Relaxed structures from a DFT study of the fcc Ir(111) / MnP-type NiSi(010) junction

They can include metastable forms and reference structures, such as a clean host or a free molecule. Learned potentials proposed many of the starting structures, and made any amorphous part.

One of the parted halves (65 Ir atoms), relaxed in r2SCAN with the first 26 atoms held:
65
Lattice="7.3765 0 0 2.6881 11.4336 0 0 0 35" pbc="T T F"
Ir 3.096 0.554 6.5
Ir 0.466 1.434 6.5
Ir 5.212 2.313 6.5
Ir 2.582 3.193 6.5
Ir 7.328 4.072 6.5
Ir 4.698 4.952 6.5
Ir 2.067 5.832 6.5
Ir 6.814 6.711 6.5
Ir 4.183 7.591 6.5
Ir 8.929 8.47 6.5
Ir 6.299 9.35 6.5
Ir 3.669 10.229 6.5
Ir 8.415 11.109 6.5
Ir 1.528 0.268 8.712
Ir 6.274 1.147 8.712
Ir 3.644 2.027 8.712
Ir 1.013 2.906 8.712
Ir 5.76 3.786 8.712
Ir 3.129 4.665 8.712
Ir 7.875 5.545 8.712
Ir 5.245 6.424 8.712
Ir 2.615 7.304 8.712
Ir 7.361 8.183 8.712
Ir 4.731 9.063 8.712
Ir 9.477 9.942 8.712
Ir 6.846 10.822 8.712
Ir 4.709 0.862 10.911
Ir 2.078 1.741 10.911
Ir 6.824 2.621 10.911
Ir 4.194 3.501 10.91
Ir 1.564 4.38 10.911
Ir 6.31 5.26 10.911
Ir 3.679 6.139 10.911
Ir 8.425 7.019 10.911
Ir 5.795 7.898 10.911
Ir 3.165 8.778 10.911
Ir 7.911 9.657 10.911
Ir 5.281 10.536 10.911
Ir 10.027 11.416 10.911
Ir 3.143 0.576 13.12
Ir 0.513 1.456 13.12
Ir 5.259 2.335 13.12
Ir 2.629 3.215 13.119
Ir 7.374 4.094 13.12
Ir 4.744 4.974 13.12
Ir 2.112 5.853 13.12
Ir 6.859 6.733 13.12
Ir 4.229 7.612 13.12
Ir 8.975 8.492 13.12
Ir 6.345 9.371 13.12
Ir 3.715 10.251 13.12
Ir 8.461 11.13 13.12
Ir 1.579 0.29 15.281
Ir 6.326 1.17 15.281
Ir 3.695 2.05 15.28
Ir 1.065 2.929 15.281
Ir 5.811 3.808 15.281
Ir 3.18 4.688 15.28
Ir 7.926 5.568 15.281
Ir 5.295 6.446 15.281
Ir 2.665 7.326 15.281
Ir 7.411 8.206 15.281
Ir 4.781 9.085 15.281
Ir 9.527 9.965 15.281
Ir 6.898 10.845 15.281

One of the parted halves (42 Ni and 42 Si atoms), relaxed in r2SCAN with the first 36 atoms held:
84
Lattice="7.3765 0 0 2.6881 11.4336 0 0 0 35" pbc="T T F"
Si 2.187 0.545 24.135
Ni 4.408 0.766 24.135
Ni 6.574 2.198 24.135
Si 2.554 3.716 24.135
Si 5.542 4.356 24.135
Ni 7.763 4.577 24.135
Ni 2.552 6.009 24.135
Si 5.909 7.527 24.135
Si 8.897 8.168 24.135
Ni 3.741 8.388 24.135
Ni 5.907 9.821 24.135
Si 9.264 11.338 24.135
Ni 0.655 0.711 25.822
Ni 2.82 2.143 25.822
Si 5.041 2.364 25.822
Si 8.029 3.005 25.822
Ni 4.01 4.522 25.822
Ni 6.175 5.954 25.822
Si 8.396 6.175 25.822
Si 4.008 6.816 25.822
Ni 7.364 8.333 25.822
Ni 9.53 9.766 25.822
Si 4.375 9.986 25.822
Si 7.363 10.627 25.822
Si 2.187 0.545 27.51
Ni 4.408 0.766 27.51
Ni 6.574 2.198 27.51
Si 2.554 3.716 27.51
Si 5.542 4.356 27.51
Ni 7.763 4.577 27.51
Ni 2.552 6.009 27.51
Si 5.909 7.527 27.51
Si 8.897 8.168 27.51
Ni 3.741 8.388 27.51
Ni 5.907 9.821 27.51
Si 9.264 11.338 27.51
Si 2.201 0.453 17.45
Ni 6.586 2.226 17.528
Si 2.499 3.766 17.459
Si 5.555 4.267 17.45
Ni 2.565 6.037 17.527
Si 5.855 7.575 17.459
Si 8.911 8.076 17.45
Ni 5.921 9.846 17.527
Si 9.21 11.389 17.459
Ni 4.419 0.782 17.558
Ni 7.773 4.595 17.558
Ni 3.752 8.405 17.557
Ni 0.664 0.71 19.114
Ni 2.805 2.153 19.084
Si 5.028 2.356 19.093
Si 8.016 2.994 19.095
Ni 4.018 4.521 19.115
Ni 6.161 5.964 19.087
Si 8.384 6.167 19.094
Si 3.995 6.805 19.095
Ni 7.374 8.331 19.114
Ni 9.516 9.775 19.085
Si 4.363 9.978 19.093
Si 7.349 10.616 19.095
Si 2.197 0.536 20.767
Ni 4.409 0.771 20.801
Ni 6.574 2.196 20.801
Si 2.543 3.713 20.763
Si 5.552 4.346 20.768
Ni 7.764 4.582 20.802
Ni 2.553 6.007 20.801
Si 5.898 7.525 20.763
Si 8.907 8.157 20.768
Ni 3.742 8.393 20.802
Ni 5.908 9.818 20.801
Si 9.253 11.335 20.762
Ni 0.651 0.703 22.45
Ni 2.814 2.136 22.455
Si 5.033 2.372 22.465
Si 8.039 2.999 22.464
Ni 4.006 4.514 22.45
Ni 6.169 5.947 22.455
Si 8.388 6.184 22.465
Si 4.018 6.81 22.464
Ni 7.361 8.326 22.45
Ni 9.524 9.758 22.455
Si 4.366 9.995 22.465
Si 7.373 10.622 22.464
